Relaxed structures from a DFT study of an O vacancy near the interface of amorphous SiO2 on amorphous InGaZnO4 (model 2)

They can include metastable forms and reference structures, such as a clean host or a free molecule. Learned potentials proposed many of the starting structures, and made any amorphous part.

A periodic cell (Ga20In20O150Si35Zn20), relaxed in r2SCAN:
245
Lattice="11 0 0 0 11 0 0 0 26.7144" pbc="T T T"
O 6.995 1.395 0.147
In 8.41 5.75 0.083
In 0.045 8.979 0.063
Zn 9.044 1.089 0.231
O 3.555 9.042 0.162
O 7.266 3.905 0.521
Zn 10.713 3.47 0.64
O 6.724 6.878 0.735
O 6.837 9.452 0.926
Zn 5.91 0.132 1.01
O 9.789 10.479 0.969
Ga 2.572 10.497 1.135
Zn 2.719 7.54 1.268
O 9.794 7.729 1.287
Zn 2.339 2.538 1.723
O 4.005 6.208 1.705
O 4.255 0.014 1.848
O 9.533 2.333 1.78
O 1.48 9.147 1.842
O 0.988 4.044 2.055
O 9.074 5.276 2.087
O 1.639 0.825 2.186
In 8.556 9.151 2.24
Zn 10.772 6.451 2.331
Zn 10.594 0.692 2.457
In 7.912 3.409 2.567
In 5.767 6.617 2.607
O 3.564 3.296 2.918
O 1.545 6.793 2.947
In 2.9 5.212 3.226
O 6.628 1.961 3.358
O 7.514 7.597 3.446
Ga 4.592 10.252 3.534
O 9.002 10.784 3.473
O 6.785 5.028 3.686
Ga 1.664 8.542 3.663
O 3.566 8.742 3.744
Ga 8.526 5.94 3.837
O 6.399 10.169 3.803
In 0.112 3.549 3.873
Zn 4.83 2.364 4.007
Ga 7.476 0.613 4.308
Zn 1.929 0.77 4.278
O 0.169 1.57 4.318
O 9.153 3.983 4.387
O 4.48 6.252 4.428
O 10.147 6.612 4.388
O 3.879 0.613 4.555
O 0.933 9.963 4.652
O 1.602 4.601 5.105
Zn 6.917 8.624 5.126
Zn 10.047 10.903 5.202
Ga 5.738 5.114 5.372
O 4.555 3.635 5.517
Ga 3.777 7.708 5.477
O 1.844 7.739 5.556
O 8.587 1.223 5.675
O 8.565 9.338 5.861
O 5.09 9.006 5.991
In 0.298 6.289 6.115
Ga 2.814 3.572 6.163
O 6.659 6.68 6.176
O 2.418 1.753 6.378
In 9.025 3.201 6.364
O 6.132 0.973 6.534
O 6.972 4.155 6.52
Ga 1.144 9.435 6.491
In 4.276 0.111 6.628
O 4.027 6.659 7.047
O 0.008 10.912 6.989
O 9.532 5.294 7.078
O 10.97 3.069 7.231
O 2.742 9.825 7.306
Zn 7.867 0.463 7.398
Ga 0.854 1.478 7.392
Ga 7.704 5.71 7.396
O 10.928 8.239 7.432
Zn 6.194 2.636 7.527
Ga 9.078 8.7 7.451
Zn 5.572 7.774 7.557
O 3.046 4.054 7.922
O 8.231 2.347 8.145
O 1.138 6.016 8.182
O 8.161 7.353 8.339
Ga 3.049 5.905 8.376
Zn 10.912 4.491 8.577
O 8.468 10.057 8.591
O 4.259 0.715 8.771
Zn 3.202 2.381 8.892
O 1.482 1.492 9.137
O 5.43 8.831 9.099
O 7.22 5.096 9.22
Ga 0.761 7.767 9.207
In 3.499 9.744 9.285
O 6.021 2.847 9.499
O 2.655 7.688 9.548
Zn 10.111 10.429 9.63
Ga 8.06 3.273 9.729
O 4.247 5.779 9.823
Ga 8.741 6.293 9.835
O 0.856 9.619 9.857
O 9.561 4.563 10.039
O 9.822 1.256 10.212
Ga 5.465 4.474 10.197
O 10.338 7.248 10.208
In 7.138 9.138 10.23
Ga 0.438 1.983 10.551
O 3.814 3.027 10.693
In 5.058 1.281 10.869
O 0.91 3.759 10.878
O 6.619 10.995 11.034
Ga 3.676 7.087 11.142
O 7.822 7.222 11.154
O 9.016 9.716 11.26
O 3.62 10.612 11.263
O 7.994 2.743 11.479
Ga 2.576 3.933 11.652
In 8.439 0.726 11.79
In 1.541 10.165 11.766
Zn 10.41 4.642 11.893
O 5.775 4.798 11.976
O 5.18 7.894 11.984
O 0.875 1.137 12.136
O 2.862 5.707 12.201
In 9.62 7.985 12.252
O 2.564 8.267 12.264
O 10.668 6.287 12.821
In 6.66 6.497 12.776
Zn 6.887 3.443 12.889
Zn 1.377 6.965 13.13
In 4.18 9.462 13.078
O 5.666 1.982 13.157
O 0.194 9.124 13.257
O 2.566 3.413 13.406
O 10.308 3.502 13.612
O 8.049 4.866 13.647
O 8.704 0.591 13.792
O 8.102 7.664 13.821
In 0.908 2.143 13.941
O 2.31 10.49 13.864
In 3.499 5.08 14.192
O 5.425 10.562 14.174
O 5.242 6.268 14.432
Si 5.402 1.121 14.525
Si 0.967 9.871 14.493
Si 9.196 4.202 14.598
O 0.009 0.115 14.97
O 2.14 6.488 15.029
Si 9.35 10.959 15.084
O 3.964 1.593 15.16
Si 8.08 8.118 15.373
O 9.009 9.422 15.419
O 8.362 3.114 15.457
O 3.91 8.307 15.487
Si 5.21 7.324 15.686
O 1.272 8.875 15.724
O 6.437 1.442 15.75
O 1.543 2.61 15.783
O 9.934 5.097 15.757
O 6.496 8.261 15.759
Si 2.419 7.774 15.991
Si 3.085 2.498 16.134
O 3.843 4.055 16.143
O 8.941 0.75 16.42
Si 7.837 1.916 16.386
O 8.623 7.138 16.524
O 4.944 6.366 16.961
Si 9.399 5.849 17.093
Si 4.611 4.845 17.399
O 2.512 7.568 17.577
O 3.147 2.007 17.659
O 5.959 4.1 17.758
O 7.761 2.364 17.939
O 8.405 4.945 17.987
O 10.554 6.323 18.126
O 0.743 0.825 18.414
Si 7.374 3.821 18.492
O 3.647 4.83 18.669
Si 2.019 1.811 18.791
Si 2.58 7.953 19.151
O 1.4 3.219 19.279
O 9.877 9.813 19.269
O 2.99 9.493 19.41
Si 10.862 0.09 19.576
Si 10.861 6.603 19.701
O 1.157 7.559 19.782
O 3.677 7.081 19.939
O 2.906 1.11 19.958
O 7.271 3.822 20.098
Si 3.798 5.493 20.151
O 9.931 1.169 20.375
O 0.106 5.182 20.463
O 9.708 7.468 20.456
Si 2.577 10.627 20.504
Si 9.307 9.028 20.617
O 0.979 10.544 20.63
Si 1.249 4.04 20.665
O 5.239 5.282 20.784
O 2.63 4.818 21.032
O 7.718 9.084 20.984
Si 6.467 4.429 21.368
Si 9.411 0.619 21.82
O 0.993 2.923 21.81
O 9.847 10.011 21.85
O 7.79 0.561 21.944
O 3.234 10.472 21.943
O 5.835 3.232 22.248
O 7.39 5.402 22.237
Si 7.27 10.027 22.259
O 5.682 9.87 22.36
O 10.066 1.542 22.966
Si 4.407 10.593 23.024
Si 0.494 2.282 23.203
O 4.861 1.09 23.405
O 9.665 4.982 23.422
O 8.797 7.382 23.357
Si 8.281 5.843 23.513
Si 5.303 2.616 23.622
O 7.891 9.73 23.737
O 1.412 1.213 24.034
O 3.957 3.357 24.202
O 0.517 3.478 24.274
O 0.973 6.002 24.317
Si 8.897 8.629 24.389
O 3.87 9.883 24.362
Si 10.811 4.889 24.532
O 6.472 2.791 24.745
O 3.262 7.32 24.835
O 10.352 9.092 24.836
O 7.571 5.595 24.913
Si 2.098 6.354 25.425
Si 4.023 8.651 25.385
O 5.614 8.346 25.456
Si 1.23 1.245 25.665
Si 3.484 3.501 25.74
O 8.187 8.15 25.8
O 2.783 4.939 25.954
O 10.257 4.892 26.078
O 10.805 1.798 26.202
O 2.395 2.345 26.275
O 1.573 10.791 26.281
Si 6.39 2.86 26.368
O 1.352 7.13 26.631
Si 6.763 8.233 26.555
O 4.787 3.136 26.675

A periodic cell (Ga40In40O299Si70Zn40, charge +2), relaxed in HSE06:
489
Lattice="11 11 0 -11 11 0 0 0 26.7144" pbc="T T T"
In -2.701 5.651 -0.002
O 1.308 7.01 0.012
In -2.629 16.697 0.022
In 0.031 20.043 0.028
O -7.433 9.063 0.107
In 0.012 9.086 0.053
O 3.535 9.088 0.13
O 6.936 12.371 0.107
Zn -1.987 12.149 0.208
Zn 8.986 12.109 0.164
O -4.022 12.402 0.173
O -3.797 3.878 0.525
O -3.761 14.906 0.542
Zn -0.329 3.446 0.641
Zn -0.274 14.496 0.568
O -4.274 6.875 0.694
O 6.74 6.856 0.713
O -4.126 9.438 0.902
O 6.817 9.418 0.901
O 9.764 10.537 0.95
Zn 5.859 11.069 0.911
O -1.235 10.56 0.972
Zn -5.098 11.076 0.956
Ga -8.423 10.522 1.055
Ga 2.552 10.548 1.109
Zn 2.733 18.584 1.212
Zn 2.728 7.627 1.258
O -1.116 7.846 1.32
O -1.174 18.841 1.292
O -1.56 2.344 1.711
Zn 2.295 2.641 1.722
O 4.019 6.312 1.73
Zn 2.355 13.588 1.677
O 4.03 17.279 1.707
Zn -0.029 6.324 1.81
O 1.485 9.19 1.811
O -6.756 11.007 1.8
O 4.24 11.02 1.822
O -1.457 13.406 1.763
O 1.497 20.179 1.793
O -1.914 5.359 1.989
O 1.002 15.096 1.97
O -1.902 16.335 2.021
O 0.892 4.106 2.072
O -9.37 11.879 2.051
O 1.644 11.881 2.145
In -2.406 9.192 2.236
In 8.561 9.229 2.206
Zn -0.197 17.488 2.201
Zn -0.468 0.779 2.402
Zn -0.417 11.743 2.418
In -3.055 3.484 2.587
In -5.198 6.675 2.571
In 5.793 6.707 2.582
In -3.064 14.459 2.574
O 1.479 6.82 2.941
O 1.539 17.81 2.926
O 3.497 14.335 2.973
O -7.485 14.379 2.951
In 2.92 5.329 3.227
In 2.922 16.274 3.179
O -3.49 7.681 3.406
O 7.524 7.692 3.416
O -4.366 13.051 3.363
O 6.643 13.08 3.397
Ga -6.439 10.27 3.492
Ga 4.572 10.283 3.511
O -2.032 10.812 3.497
O 8.947 10.841 3.484
O -4.172 5.128 3.642
Ga 1.593 8.556 3.639
O -4.168 16.13 3.625
Ga 1.626 19.562 3.602
Ga -2.368 6.06 3.727
O -7.485 8.775 3.728
In 0.107 14.59 3.747
Ga -2.434 17.041 3.739
O 3.516 8.793 3.759
O -4.643 10.228 3.768
O 6.374 10.245 3.812
Zn -6.178 13.42 3.948
In 0.202 3.616 4.033
Zn -9.085 11.692 4.031
Zn 4.834 13.421 3.993
O 0.229 1.593 4.219
Zn 1.933 11.807 4.235
O 0.18 12.641 4.243
O -1.781 4.123 4.329
Ga -3.575 11.667 4.313
Ga 7.428 11.71 4.35
O -0.867 17.741 4.347
O 4.527 6.335 4.44
O -1.79 15.082 4.351
O 4.469 17.297 4.422
O -7.184 11.654 4.47
O 3.885 11.659 4.522
O -0.994 6.877 4.572
O 0.919 10.011 4.608
O 0.906 20.966 4.594
O 1.767 4.696 5.013
Zn -4.1 8.696 5.085
Zn 6.977 8.742 5.106
Zn 10.03 11.014 5.149
Zn -0.911 11.099 5.14
O 1.557 15.629 5.064
Ga -5.147 16.245 5.305
Ga 5.778 16.188 5.297
Ga -7.274 7.748 5.44
Ga 3.752 7.787 5.468
O 4.58 14.704 5.531
O 1.808 7.807 5.585
O -2.403 12.363 5.6
O 8.612 12.376 5.649
O -6.272 14.713 5.562
O 1.787 18.77 5.556
O -5.99 9.07 5.932
O 5.076 9.09 5.984
O 8.51 9.545 6.019
In 0.31 17.282 5.987
Ga 2.959 3.727 6.071
O 6.729 6.822 6.146
O -2.68 9.612 6.05
Ga 2.804 14.579 6.062
In 0.133 6.488 6.199
O -4.377 6.796 6.158
In -2.053 3.359 6.344
O -4.884 12.012 6.324
O 2.377 12.789 6.287
In -1.946 14.266 6.333
O -3.99 4.291 6.446
O 6.162 12.052 6.411
O -8.383 12.921 6.446
O -3.857 15.325 6.402
Ga 1.123 20.494 6.448
Ga 1.132 9.515 6.451
In -6.747 11.158 6.516
O 0.029 3.202 6.59
In 4.322 11.137 6.557
O 0.009 10.991 6.919
O -10.926 11.05 6.875
Ga 0.889 1.635 7.032
O 4.039 6.776 7.061
O -1.347 16.366 7.062
O 3.93 17.768 7.073
O -1.503 5.355 7.196
Zn -3.183 11.451 7.231
Zn -4.826 13.781 7.182
O -8.301 9.915 7.271
O 2.718 9.926 7.288
Zn 7.877 11.519 7.34
Ga -3.159 16.871 7.309
Ga -3.285 5.889 7.357
Ga 0.893 12.512 7.399
Zn 6.175 13.768 7.372
O -0.119 14.035 7.352
Zn -5.476 7.852 7.473
Zn 5.631 7.864 7.489
O -0.131 8.37 7.454
Ga -1.946 8.895 7.521
O -0.057 19.427 7.547
Ga -1.91 19.905 7.601
O 2.79 4.28 7.836
O 2.862 15.047 7.833
Zn 0.685 4.226 8.135
O -2.917 13.37 8.093
O 1.072 6.144 8.168
O 8.18 13.423 8.188
O 1.135 17.064 8.211
Ga 3.027 16.812 8.294
Ga 2.994 6.136 8.379
O -2.825 7.531 8.402
O -2.703 18.426 8.354
O -6.8 11.734 8.626
Zn -0.08 15.528 8.575
O -2.588 10.229 8.7
O 8.351 10.193 8.718
O 4.376 11.676 8.684
O 1.149 2.315 8.836
Zn -7.73 13.588 8.768
Zn 3.319 13.489 8.91
O -5.594 14.134 8.915
O -5.602 8.893 9.015
O -3.855 5.36 9.092
O 5.373 8.749 9.12
O 1.592 12.51 9.107
O 5.422 14.136 9.098
O -3.773 16.345 9.074
Ga 0.668 18.662 9.138
Ga 0.615 7.84 9.239
In -7.507 9.78 9.2
In 3.505 9.768 9.209
O 2.548 7.752 9.574
O 2.409 18.983 9.745
Ga -2.399 13.814 9.769
Ga -5.315 15.719 9.771
O 4.061 16.803 9.843
O 4.145 5.763 9.865
Ga -2.273 6.148 9.867
Zn -1.11 10.664 9.905
Ga -2.266 17.321 9.873
Ga -2.472 2.765 9.954
O 0.524 9.624 9.975
Ga 5.623 15.745 9.964
In -3.843 8.997 10.078
Zn 9.582 10.514 10.143
O -1.488 15.524 10.117
O -0.717 7.133 10.249
O -10.442 10.457 10.16
O -1.086 12.598 10.223
Ga 0.504 1.384 10.251
O -0.715 18.393 10.271
In -5.763 12.384 10.355
O -1.29 1.47 10.466
O -1.724 4.406 10.532
In 5.237 12.407 10.51
In 6.782 8.893 10.565
Ga 0.659 13.076 10.555
O -7.355 13.696 10.706
O 3.645 13.716 10.895
O 1.009 14.878 10.894
O -3.667 13.265 11.05
O 3.393 10.572 11.102
O -7.485 10.697 11.095
Ga 3.609 7.131 11.192
O -3.171 7.208 11.152
O -4.828 10.667 11.177
O 7.231 13.14 11.193
Ga 3.495 18.175 11.162
O -3.188 18.056 11.312
O -2.228 9.801 11.404
O 5.957 10.663 11.443
O 8.528 9.688 11.589
O -5.828 7.846 11.737
In 1.469 10.161 11.742
Ga 2.699 15.004 11.7
O -5.328 15.654 11.73
Ga 3.76 4.119 11.771
O 5.948 15.806 11.798
O 1.238 1.477 11.871
O 5.243 7.881 11.944
In -9.382 10.332 11.968
Zn -0.407 15.766 11.966
O 0.873 12.168 12.123
In -1.39 8.004 12.218
Zn -1.029 4.692 12.336
O 2.953 5.711 12.286
O 2.608 8.283 12.321
In -3.256 11.478 12.251
O 2.885 16.8 12.269
O -8.311 8.502 12.464
In -6.389 9.674 12.53
In -1.494 19.026 12.463
In 7.493 11.416 12.589
In -4.455 6.57 12.695
Zn -4.155 14.337 12.7
Zn 6.912 14.434 12.752
O -0.252 17.439 12.842
O -0.317 6.355 12.878
In 4.228 9.699 12.868
In -4.432 17.37 12.894
Zn 1.42 6.958 13.142
O 0.181 9.166 13.222
Zn 1.366 18.301 13.324
O 3.304 3.363 13.361
O -4.897 12.722 13.363
O 0.202 20.212 13.427
O 2.497 14.56 13.47
O 6.144 12.881 13.567
O -0.785 14.481 13.565
O -3.082 15.678 13.605
In 1.447 2.252 13.712
O -2.672 4.432 13.673
O -0.411 3.319 13.752
O -2.926 7.569 13.77
O 2.33 10.507 13.816
O -2.178 11.679 13.892
In 0.885 13.181 13.897
O -9.155 11.128 14.01
O -2.953 18.473 14.005
O -5.543 10.395 14.185
O 8.47 10.847 14.201
O 5.38 10.568 14.293
In 3.371 16.209 14.309
O -5.749 6.274 14.408
In 3.29 4.999 14.538
O 5.132 6.224 14.479
Si 1.003 9.882 14.455
Si -1.905 15.075 14.609
Si -5.453 11.925 14.674
Si 0.827 21.082 14.702
Si -1.639 3.734 14.759
Si 5.431 12.09 14.805
O 0.067 11.111 14.984
O 2.018 6.477 15.121
O 3.955 12.683 15.118
O 2.147 17.677 15.105
Si -1.565 10.943 15.154
O -6.88 12.484 15.222
Si -2.792 8.013 15.326
O -2.002 9.408 15.315
O -2.422 2.493 15.425
O 1.969 3.127 15.502
O 10.725 10.909 15.506
O -2.703 14.011 15.54
O 3.833 8.276 15.563
Si 9.158 10.514 15.583
Si -3.03 18.802 15.599
Si -5.674 7.245 15.748
Si 5.108 7.292 15.735
O -6.893 8.296 15.681
O 1.242 8.886 15.692
O 1.49 13.593 15.75
O -1.121 16.015 15.699
O 1.583 20.122 15.74
O 6.413 8.194 15.847
O -4.312 8.059 15.887
O -4.462 12.096 15.939
O -1.947 19.933 15.912
O -1.114 4.663 15.985
Si 2.349 7.784 16.047
Si -7.692 13.515 16.137
Si 3.024 13.514 16.122
Si 2.577 18.923 16.078
O 6.295 12.38 16.15
O 3.752 15.071 16.179
O -1.979 7.046 16.298
O -6.753 14.913 16.269
O -1.926 11.703 16.523
Si -3.122 12.779 16.505
Si 7.811 12.689 16.61
O -2.78 17.621 16.666
O 8.556 11.292 16.851
O -5.934 6.22 16.964
O 4.823 6.35 17.014
Si -1.602 5.717 17.116
Si -1.587 16.633 17.139
O -8.03 12.878 17.544
Si -6.15 15.822 17.51
Si 4.58 15.768 17.451
O 2.373 7.559 17.62
O 3.098 12.957 17.617
O 2.553 18.612 17.641
O 5.835 14.882 17.842
O -4.664 15.407 17.819
O -2.886 5.133 17.905
O -3.347 13.216 18.039
O 7.942 13.488 17.995
O -0.476 17.408 18.028
O -0.502 6.114 18.228
O -2.13 15.52 18.166
O 0.651 0.823 18.416
O 0.719 11.771 18.402
Si -3.688 3.869 18.506
Si -3.442 14.714 18.612
O 3.597 15.882 18.692
O 3.879 4.597 18.751
Si 1.997 12.747 18.773
Si -9.069 12.793 18.76
O 1.365 3.226 19.235
Si 2.532 7.864 19.2
Si 2.563 18.979 19.214
O -1.135 9.753 19.259
O 1.405 14.164 19.261
O -1.14 20.785 19.272
O 2.979 9.38 19.497
O -8.017 9.51 19.474
Si -0.161 11.038 19.562
Si 10.812 11.074 19.593
Si -0.167 17.617 19.627
Si -0.177 6.51 19.772
O 1.122 7.457 19.844
O 1.106 18.59 19.759
O 3.652 6.935 19.87
O 2.904 12.027 19.905
O -8.136 12.134 19.906
O 3.615 18.091 20.038
O -3.726 3.891 20.106
Si 3.838 5.376 20.182
O -3.682 14.748 20.19
Si 3.745 16.5 20.191
O -1.097 12.121 20.341
O 0.096 16.175 20.336
O -1.131 1.146 20.373
O -1.336 18.439 20.407
O -1.326 7.42 20.468
Si 2.554 10.575 20.512
Si -8.45 10.675 20.516
O 0.086 5.116 20.569
Si -1.714 8.984 20.61
O 0.957 10.507 20.618
O -10.046 10.578 20.642
Si 1.21 15.024 20.615
Si -1.729 19.997 20.602
Si 1.237 3.977 20.667
O 5.186 16.268 20.805
O 5.253 5.259 20.887
O 2.636 4.721 21.02
O -3.302 9.048 20.964
O 7.683 9.057 20.961
O 2.578 15.792 21.039
Si -4.504 15.404 21.421
Si 6.447 15.464 21.373
O 0.984 2.829 21.774
O -1.179 9.981 21.831
O 9.805 9.982 21.836
Si -1.616 11.588 21.791
Si 9.366 11.59 21.816
O 0.91 13.928 21.767
O -7.775 10.589 21.947
O -3.232 11.529 21.907
O 7.749 11.535 21.928
O 3.187 10.491 21.965
O -3.638 5.474 22.2
Si -3.75 10 22.228
Si 7.23 10.003 22.227
O -3.583 16.424 22.22
O -5.339 9.86 22.312
O 5.642 9.861 22.309
O -5.115 14.204 22.296
O 5.865 14.244 22.251
O -0.973 12.526 22.93
O -0.972 1.51 22.958
Si -6.583 10.601 23.007
Si 4.394 10.595 23.003
Si 0.456 2.248 23.177
Si 0.443 13.284 23.163
O -2.164 7.389 23.348
O -2.179 18.4 23.339
O -1.385 4.977 23.418
O 4.865 12.087 23.384
O -1.317 16.012 23.379
Si -2.742 5.874 23.477
O -6.08 12.059 23.46
Si -2.696 16.867 23.483
Si 5.3 13.614 23.603
O -3.133 9.709 23.709
O 7.832 9.71 23.713
Si -5.67 13.593 23.655
O -9.617 12.208 24.019
O 1.367 12.221 23.995
O 0.471 3.471 24.216
O -7.029 14.327 24.2
O 3.948 14.352 24.166
O 0.487 14.477 24.237
O -7.135 9.852 24.311
O 3.888 9.871 24.344
O 0.994 17.001 24.286
O 0.932 5.984 24.358
Si -2.096 8.643 24.368
Si -2.126 19.649 24.366
Si -0.235 4.87 24.516
Si -0.181 15.906 24.491
O 6.445 13.797 24.744
O -3.504 5.622 24.846
O -0.657 9.144 24.828
O -4.52 13.798 24.786
O 3.291 18.301 24.82
O -0.693 20.154 24.827
O 3.173 7.336 24.878
O -3.428 16.598 24.865
Si -6.956 8.642 25.344
O -5.365 8.364 25.437
Si 3.998 8.646 25.371
Si 2.106 17.359 25.4
Si 2.059 6.315 25.466
O 5.574 8.287 25.462
Si 1.206 1.253 25.642
Si 1.196 12.267 25.621
Si -7.521 14.477 25.724
Si 3.461 14.501 25.693
O -2.788 8.139 25.776
O -2.83 19.143 25.768
O 2.795 4.917 25.945
O 2.783 15.941 25.93
O -0.751 15.923 26.029
O -0.8 4.867 26.059
O -0.212 1.806 26.179
O -9.453 10.787 26.228
O -0.223 12.819 26.164
O -8.626 13.345 26.249
O 2.363 13.36 26.226
O 1.539 10.821 26.256
Si 6.337 13.836 26.361
Si -4.634 13.854 26.399
Si -4.208 8.232 26.524
Si 6.756 8.204 26.527
O 1.357 18.143 26.596
O -6.237 14.119 26.688
O 4.737 14.117 26.657
